Relaxed surfaces of Ti5Sn3 (P63/mcm)

Miller indices refer to the conventional cell with roughly a = 8.1 Å, c = 5.4 Å. A slab's termination, or an adsorbate's site, needn't be the most stable one. Unless it was free, the lattice is the bulk crystal's, which may come from another functional.

A (0001) slab with H added as an adsorbate (HSn12Ti20), relaxed in RPBE with the first 23 atoms held:
33
Lattice="8.1448 0 0 -4.0724 7.0536 0 0 0 25.6913" pbc="T T F"
Ti 4.072 2.351 6.268
Sn 1.541 2.866 7.231
Sn -2.361 4.287 7.231
Sn 0.82 6.955 7.231
Ti 1.741 0.037 7.791
Ti 7.242 1.49 7.791
Ti 3.233 5.527 7.791
Ti 4.072 2.351 8.791
Ti 0 4.702 8.757
Ti 6.152 0.008 10.102
Ti 1.003 1.722 10.102
Ti 5.062 5.324 10.102
Sn -1.584 2.788 10.25
Sn 2.45 4.288 10.25
Sn -0.866 7.032 10.25
Ti 4.072 2.351 11.547
Ti 0 4.702 11.645
Sn 4.938 0.022 12.942
Sn 1.622 2.766 12.942
Sn 5.657 4.266 12.942
Ti -0.989 1.729 13.089
Ti 3.069 5.332 13.089
Ti -2.08 7.046 13.089
Ti 4.072 2.351 14.428
Ti 0 4.703 14.392
Ti 0.857 1.575 15.415
Ti -3.142 5.529 15.412
Ti 2.281 7.011 15.415
Sn 3.259 0.105 15.955
Sn 6.423 2.772 15.954
Sn 2.533 4.179 15.955
H -0.001 0.003 16.186
Ti 0 4.702 16.908

A (0001) slab with O added as an adsorbate (OSn12Ti20), relaxed in RPBE with the first 23 atoms held:
33
Lattice="8.1448 0 0 -4.0724 7.0536 0 0 0 25.6913" pbc="T T F"
Ti 4.072 2.351 6.268
Sn 1.541 2.866 7.231
Sn -2.361 4.287 7.231
Sn 0.82 6.955 7.231
Ti 1.741 0.037 7.791
Ti 7.242 1.49 7.791
Ti 3.233 5.527 7.791
Ti 4.072 2.351 8.791
Ti 0 4.702 8.757
Ti 6.152 0.008 10.102
Ti 1.003 1.722 10.102
Ti 5.062 5.324 10.102
Sn -1.584 2.788 10.25
Sn 2.45 4.288 10.25
Sn -0.866 7.032 10.25
Ti 4.072 2.351 11.547
Ti 0 4.702 11.645
Sn 4.938 0.022 12.942
Sn 1.622 2.766 12.942
Sn 5.657 4.266 12.942
Ti -0.989 1.729 13.089
Ti 3.069 5.332 13.089
Ti -2.08 7.046 13.089
Ti 0 4.702 14.349
Ti 4.072 2.351 14.402
Ti 0.841 1.534 15.458
Ti -3.165 5.558 15.459
Ti 2.324 7.015 15.459
Sn 3.347 0.1 15.913
Sn 6.385 2.849 15.913
Sn 2.485 4.105 15.913
O 0 0 16.278
Ti 0 4.702 16.888
